Relaxed surfaces of VMo2Ti2 (I4/mmm)

Miller indices refer to the conventional cell with roughly a = 3.1 Å, c = 15.7 Å. A slab's termination, or an adsorbate's site, needn't be the most stable one. Unless it was free, the lattice is the bulk crystal's, which may come from another functional.

A (110) slab with H added as an adsorbate (HMo32Ti32V16), relaxed in RPBE with the first 40 atoms held:
81
Lattice="8.9597 0 0 0 15.965 0 0 0 21.4198" pbc="T T F"
Mo 2.24 1.46 6.176
Mo 6.72 1.46 6.176
Ti 0 2.993 6.178
Ti 4.48 2.993 6.178
Ti 2.24 4.989 6.178
Ti 6.72 4.989 6.178
Mo 0 6.522 6.176
Mo 4.48 6.522 6.176
Mo 0 9.443 6.176
Mo 4.48 9.443 6.176
Ti 2.24 10.976 6.178
Ti 6.72 10.976 6.178
Ti 0 12.972 6.178
Ti 4.48 12.972 6.178
Mo 2.24 14.505 6.176
Mo 6.72 14.505 6.176
V 0 0 6.373
V 4.48 0 6.373
V 2.24 7.983 6.373
V 6.72 7.983 6.373
Ti 2.24 3.08 8.227
Ti 6.72 3.08 8.227
Ti 0 4.903 8.227
Ti 4.48 4.903 8.227
Ti 0 11.062 8.227
Ti 4.48 11.062 8.227
Ti 2.24 12.885 8.227
Ti 6.72 12.885 8.227
V 2.24 0 8.338
V 6.72 0 8.338
V 0 7.983 8.338
V 4.48 7.983 8.338
Mo 0 1.553 8.363
Mo 4.48 1.553 8.363
Mo 2.24 6.43 8.363
Mo 6.72 6.43 8.363
Mo 2.24 9.535 8.363
Mo 6.72 9.535 8.363
Mo 0 14.412 8.363
Mo 4.48 14.412 8.363
V 0.007 15.954 10.55
V 4.481 0.011 10.596
Mo 2.223 1.558 10.566
Mo 6.728 1.566 10.563
Mo 4.474 6.438 10.561
Mo 8.956 6.414 10.556
V 2.236 7.98 10.586
V 6.728 7.981 10.586
Mo 0.004 9.529 10.56
Mo 4.484 9.544 10.556
Mo 2.245 14.415 10.554
Mo 6.729 14.421 10.556
Ti 4.469 3.082 10.689
Ti 8.954 3.08 10.669
Ti 2.227 4.905 10.693
Ti 6.718 4.907 10.691
Ti 2.244 11.065 10.698
Ti 6.73 11.066 10.697
Ti 0.008 12.888 10.693
Ti 4.488 12.896 10.699
V 2.203 0.018 12.547
V 6.762 0.029 12.538
V 4.48 7.996 12.542
V 0.005 7.953 12.55
Mo 4.468 1.457 12.731
Ti 2.269 3.011 12.747
Ti 4.468 5.017 12.733
Mo 2.207 6.507 12.744
Mo 6.737 6.515 12.741
Mo 2.257 9.434 12.742
Mo 6.717 9.436 12.742
Ti 0.01 10.958 12.737
Ti 4.491 10.986 12.738
Ti 2.245 12.992 12.738
Ti 6.736 12.996 12.734
Mo 4.492 14.526 12.745
Mo 0.019 14.568 12.725
Mo 8.952 1.567 12.814
Ti 6.707 3.021 12.771
Ti 8.932 4.909 12.775
H 8.474 3.131 13.834

A (110) slab with H added as an adsorbate (HMo32Ti32V16), relaxed in RPBE with the first 40 atoms held:
81
Lattice="8.9597 0 0 0 15.965 0 0 0 21.4198" pbc="T T F"
Mo 2.24 1.46 6.176
Mo 6.72 1.46 6.176
Ti 0 2.993 6.178
Ti 4.48 2.993 6.178
Ti 2.24 4.989 6.178
Ti 6.72 4.989 6.178
Mo 0 6.522 6.176
Mo 4.48 6.522 6.176
Mo 0 9.443 6.176
Mo 4.48 9.443 6.176
Ti 2.24 10.976 6.178
Ti 6.72 10.976 6.178
Ti 0 12.972 6.178
Ti 4.48 12.972 6.178
Mo 2.24 14.505 6.176
Mo 6.72 14.505 6.176
V 0 0 6.373
V 4.48 0 6.373
V 2.24 7.983 6.373
V 6.72 7.983 6.373
Ti 2.24 3.08 8.227
Ti 6.72 3.08 8.227
Ti 0 4.903 8.227
Ti 4.48 4.903 8.227
Ti 0 11.062 8.227
Ti 4.48 11.062 8.227
Ti 2.24 12.885 8.227
Ti 6.72 12.885 8.227
V 2.24 0 8.338
V 6.72 0 8.338
V 0 7.983 8.338
V 4.48 7.983 8.338
Mo 0 1.553 8.363
Mo 4.48 1.553 8.363
Mo 2.24 6.43 8.363
Mo 6.72 6.43 8.363
Mo 2.24 9.535 8.363
Mo 6.72 9.535 8.363
Mo 0 14.412 8.363
Mo 4.48 14.412 8.363
Mo 0 9.549 10.55
V 4.476 0.002 10.59
Mo 2.237 1.552 10.559
Mo 6.716 1.554 10.559
Mo 4.488 6.425 10.56
Mo 8.947 6.432 10.574
V 2.234 7.983 10.596
V 6.728 7.985 10.59
Mo 4.484 9.53 10.562
Mo 2.237 14.409 10.56
Mo 6.718 14.41 10.56
V 8.957 15.961 10.585
Ti 4.48 3.081 10.694
Ti 8.956 3.069 10.685
Ti 2.234 4.91 10.699
Ti 6.721 4.898 10.699
Ti 2.239 11.061 10.69
Ti 6.727 11.059 10.689
Ti 4.477 12.886 10.696
Ti 8.958 12.887 10.693
V 6.721 0.002 12.55
V 4.497 7.975 12.549
V 8.936 7.975 12.584
V 2.23 15.962 12.55
Mo 8.952 1.471 12.746
Ti 2.233 2.985 12.74
Mo 2.239 6.529 12.737
Mo 6.741 9.44 12.749
Mo 2.255 9.454 12.749
Ti 0.005 10.969 12.739
Ti 4.474 10.961 12.737
Ti 2.24 12.971 12.745
Ti 6.724 12.974 12.741
Mo 4.473 14.51 12.745
Mo 8.956 14.5 12.746
Mo 4.477 1.473 12.751
Ti 6.718 2.989 12.752
Ti 0.004 4.999 12.768
Ti 4.486 4.975 12.753
Mo 6.679 6.496 12.753
H 0.607 6.597 13.815

A (110) slab with H added as an adsorbate (HMo32Ti32V16), relaxed in RPBE with the first 40 atoms held:
81
Lattice="8.9597 0 0 0 15.965 0 0 0 21.4198" pbc="T T F"
Mo 2.24 1.46 6.176
Mo 6.72 1.46 6.176
Ti 0 2.993 6.178
Ti 4.48 2.993 6.178
Ti 2.24 4.989 6.178
Ti 6.72 4.989 6.178
Mo 0 6.522 6.176
Mo 4.48 6.522 6.176
Mo 0 9.443 6.176
Mo 4.48 9.443 6.176
Ti 2.24 10.976 6.178
Ti 6.72 10.976 6.178
Ti 0 12.972 6.178
Ti 4.48 12.972 6.178
Mo 2.24 14.505 6.176
Mo 6.72 14.505 6.176
V 0 0 6.373
V 4.48 0 6.373
V 2.24 7.983 6.373
V 6.72 7.983 6.373
Ti 2.24 3.08 8.227
Ti 6.72 3.08 8.227
Ti 0 4.903 8.227
Ti 4.48 4.903 8.227
Ti 0 11.062 8.227
Ti 4.48 11.062 8.227
Ti 2.24 12.885 8.227
Ti 6.72 12.885 8.227
V 2.24 0 8.338
V 6.72 0 8.338
V 0 7.983 8.338
V 4.48 7.983 8.338
Mo 0 1.553 8.363
Mo 4.48 1.553 8.363
Mo 2.24 6.43 8.363
Mo 6.72 6.43 8.363
Mo 2.24 9.535 8.363
Mo 6.72 9.535 8.363
Mo 0 14.412 8.363
Mo 4.48 14.412 8.363
V 0 15.945 10.534
V 4.48 0.016 10.604
Mo 2.224 1.564 10.568
Mo 6.735 1.564 10.568
Mo 0 6.423 10.55
Mo 4.48 6.432 10.561
V 2.236 7.982 10.584
V 6.724 7.982 10.584
Mo 0 9.534 10.558
Mo 4.48 9.541 10.555
Mo 2.235 14.417 10.554
Mo 6.725 14.417 10.554
Ti 0 3.081 10.663
Ti 4.48 3.079 10.701
Ti 2.234 4.902 10.695
Ti 6.726 4.902 10.695
Ti 2.241 11.067 10.697
Ti 6.719 11.067 10.697
Ti 0 12.882 10.684
Ti 4.48 12.904 10.705
V 2.176 0.023 12.54
V 6.783 0.023 12.54
V 0 7.968 12.544
V 4.48 7.993 12.543
Mo 4.48 1.467 12.734
Ti 4.48 5.006 12.737
Mo 2.221 6.517 12.739
Mo 6.739 6.517 12.739
Mo 2.247 9.443 12.741
Mo 6.713 9.443 12.741
Ti 0 10.967 12.738
Ti 4.48 10.982 12.737
Ti 2.235 12.993 12.737
Ti 6.724 12.993 12.737
Mo 0 14.545 12.728
Mo 4.48 14.543 12.743
Mo 0 1.549 12.803
Ti 2.23 3.013 12.776
Ti 6.73 3.013 12.776
Ti 0 4.937 12.757
H 0 3.163 13.829
